Relaxed structures: Bi(0001) on ZrC(001) (rock salt structure)

The metal film is strained to fit the substrate, and the learned potential PET-MAD placed it. DFT then relaxed the substrate's upper half and the film's two nearest planes, with the rest of the film rigid.

The substrate's slab alone (44 C and 44 Zr atoms), relaxed in r2SCAN+rVV10:
88
Lattice="3.3255 3.3255 0 -19.9531 16.6276 0 0 0 30.8253" pbc="T T F"
C -3.325 3.325 5.5
C 0 3.325 5.5
C 3.326 3.325 5.5
C -6.651 6.65 5.5
C -3.325 6.65 5.5
C -9.976 9.976 5.5
C -6.651 9.976 5.5
C -13.302 13.301 5.5
C -9.976 13.301 5.5
C -16.627 16.627 5.5
C -13.302 16.627 5.5
Zr -1.663 1.663 5.564
Zr 1.663 1.663 5.564
Zr -4.988 4.988 5.564
Zr -1.663 4.988 5.564
Zr -8.314 8.314 5.564
Zr -4.988 8.314 5.564
Zr -11.639 11.639 5.564
Zr -8.314 11.639 5.564
Zr -14.965 14.965 5.564
Zr -11.639 14.965 5.564
Zr -14.965 18.29 5.564
Zr 0 0 7.835
C -1.663 1.663 7.835
C 1.663 1.663 7.835
Zr -3.325 3.325 7.835
Zr 0 3.325 7.835
C -4.988 4.988 7.835
C -1.663 4.988 7.835
Zr -6.651 6.651 7.835
Zr -3.325 6.651 7.835
C -8.314 8.314 7.835
C -4.988 8.314 7.835
Zr -9.977 9.977 7.835
Zr -6.651 9.977 7.835
C -11.639 11.639 7.835
C -8.314 11.639 7.835
Zr -13.302 13.302 7.835
Zr -9.977 13.302 7.835
C -14.965 14.965 7.835
C -11.639 14.965 7.835
Zr -16.628 16.628 7.835
Zr -13.302 16.628 7.835
C -14.965 18.29 7.835
C 0 0 10.193
Zr -1.663 1.663 10.166
Zr 1.663 1.663 10.166
C -3.325 3.325 10.193
C 0 3.325 10.193
Zr -4.988 4.988 10.166
Zr -1.663 4.988 10.166
C -6.651 6.651 10.193
C -3.325 6.651 10.193
Zr -8.314 8.314 10.166
Zr -4.988 8.314 10.166
C -9.976 9.977 10.193
C -6.651 9.977 10.193
Zr -11.639 11.639 10.166
Zr -8.314 11.639 10.166
C -13.302 13.302 10.193
C -9.977 13.302 10.193
Zr -14.965 14.965 10.166
Zr -11.639 14.965 10.166
C -16.628 16.628 10.193
C -13.302 16.628 10.193
Zr -14.965 18.29 10.166
Zr 0 0 12.447
Zr -3.326 3.326 12.447
Zr 0 3.326 12.447
Zr -6.651 6.651 12.447
Zr -3.326 6.651 12.447
Zr -9.977 9.977 12.447
Zr -6.651 9.977 12.447
Zr -13.302 13.302 12.447
Zr -9.977 13.302 12.447
Zr -16.628 16.628 12.447
Zr -13.302 16.628 12.447
C -1.663 1.663 12.504
C 1.663 1.663 12.504
C -4.988 4.989 12.504
C -1.663 4.989 12.504
C -8.314 8.314 12.504
C -4.988 8.314 12.504
C -11.639 11.639 12.504
C -8.314 11.639 12.504
C -14.965 14.965 12.504
C -11.639 14.965 12.504
C -14.965 18.291 12.504

The strained film alone (42 Bi atoms), relaxed in r2SCAN+rVV10:
42
Lattice="3.3255 3.3255 0 -19.9531 16.6276 0 0 0 30.8253" pbc="T T F"
Bi 1.308 1.975 14.657
Bi -2.968 2.925 14.657
Bi -3.918 7.2 14.657
Bi -8.194 8.151 14.657
Bi -9.144 12.426 14.657
Bi -13.419 13.376 14.657
Bi -14.369 17.652 14.657
Bi -1.17 1.125 16.277
Bi -2.12 5.401 16.277
Bi -6.395 6.351 16.277
Bi -7.346 10.627 16.277
Bi -11.621 11.577 16.277
Bi -12.571 15.853 16.277
Bi -16.847 16.803 16.277
Bi -0.245 3.53 18.821
Bi -4.521 4.481 18.821
Bi -5.471 8.756 18.821
Bi -9.746 9.706 18.821
Bi -10.697 13.982 18.821
Bi -14.972 14.932 18.821
Bi -15.922 19.208 18.821
Bi 1.497 1.788 20.434
Bi -2.779 2.739 20.434
Bi -3.729 7.014 20.434
Bi -8.004 7.964 20.434
Bi -8.955 12.24 20.434
Bi -13.23 13.19 20.434
Bi -14.18 17.466 20.434
Bi -1.037 0.997 22.832
Bi -1.987 5.272 22.832
Bi -6.263 6.223 22.832
Bi -7.213 10.498 22.832
Bi -11.488 11.448 22.832
Bi -12.438 15.724 22.832
Bi -16.714 16.674 22.832
Bi -0.245 3.53 24.445
Bi -4.521 4.481 24.445
Bi -5.471 8.756 24.445
Bi -9.746 9.706 24.445
Bi -10.697 13.982 24.445
Bi -14.972 14.932 24.445
Bi -15.922 19.208 24.445
